Relaxed structures: In0.25Ga0.75As/GaAs0.3125Sb0.6875 on InP(001)

Each layer is strained to the substrate's lattice, and an alloy is one quasirandom cell.

A superlattice of the two layers (As33Ga41In7Sb15), relaxed in r2SCAN:
96
Lattice="8.3226 0 0 0 8.3226 0 0 0 35.042" pbc="T T T"
Ga 8.303 4.17 0.569
In 8.28 8.32 0.622
Ga 4.177 4.248 0.654
Ga 4.209 8.24 0.709
As 2.058 4.182 1.924
As 2.159 8.303 2.021
As 6.257 4.172 2.062
As 6.173 8.311 2.193
In 2.093 2.105 3.511
Ga 6.226 2.103 3.524
Ga 6.247 6.216 3.517
In 2.068 6.218 3.553
As 4.251 2.094 5.006
As 8.231 2.083 4.986
As 4.272 6.223 4.977
As 8.205 6.236 4.996
Ga 4.212 4.175 6.345
Ga 4.215 8.303 6.345
Ga 8.265 4.167 6.356
Ga 8.266 8.312 6.354
As 2.092 4.244 7.629
As 2.082 8.233 7.654
As 6.239 0.002 7.788
As 6.224 4.155 7.765
In 2.101 2.094 9.13
Ga 6.226 2.096 9.139
Ga 2.098 6.219 9.103
Ga 6.229 6.223 9.125
As 8.215 2.173 10.545
As 8.311 6.149 10.452
As 4.18 6.238 10.527
As 4.273 2.081 10.615
Ga 4.217 4.177 11.947
Ga 8.258 4.184 11.946
Ga 4.22 8.304 11.939
In 8.268 8.298 11.953
As 2.078 4.16 13.198
As 2.187 0.003 13.279
As 6.231 4.182 13.444
As 6.14 8.304 13.489
In 2.097 2.103 14.802
Ga 6.214 2.073 14.845
In 2.114 6.221 14.79
Ga 6.203 6.249 14.866
As 8.248 6.268 16.239
As 4.235 2.078 16.327
As 8.238 2.058 16.275
As 4.23 6.242 16.343
Ga 8.281 4.187 17.566
Ga 4.114 0.003 17.73
Ga 4.198 4.155 17.666
Ga 0.032 8.298 17.676
Sb 2.045 4.169 19.123
As 2.05 8.299 19.129
Sb 6.277 4.182 19.22
Sb 6.26 8.31 19.259
Ga 1.989 1.985 20.575
Ga 2.068 6.317 20.654
Ga 6.358 2.105 20.759
Ga 6.249 6.226 20.831
As 0.065 2.082 22.131
Sb 4.121 2.084 22.115
As 0.047 6.242 22.13
As 4.111 6.235 22.121
Ga 0.105 4.169 23.546
Ga 4.15 8.226 23.547
Ga 0.022 8.32 23.478
Ga 4.05 4.251 23.61
As 2.065 4.185 25.064
Sb 6.252 4.181 25.079
Sb 2.067 8.314 25.079
Sb 6.263 8.307 25.058
Ga 2.078 2.188 26.522
Ga 2.064 6.149 26.545
Ga 6.244 2.063 26.635
Ga 6.259 6.265 26.664
Sb 0.041 2.081 28.174
Sb 4.119 2.07 28.159
Sb 0.045 6.247 28.176
Sb 4.12 6.255 28.163
Ga 0.006 4.177 29.721
Ga 4.157 4.16 29.696
Ga 4.032 0.002 29.795
Ga 0.13 8.309 29.779
Sb 6.233 4.182 31.248
Sb 6.256 8.308 31.234
Sb 2.092 4.175 31.27
As 2.066 8.305 31.319
Ga 2.018 2.011 32.742
Ga 6.332 2.086 32.765
Ga 6.222 6.243 32.847
Ga 2.099 6.304 32.824
Sb 4.181 2.058 34.245
As 0.005 2.153 34.167
As 8.312 6.173 34.165
As 4.175 6.269 34.264
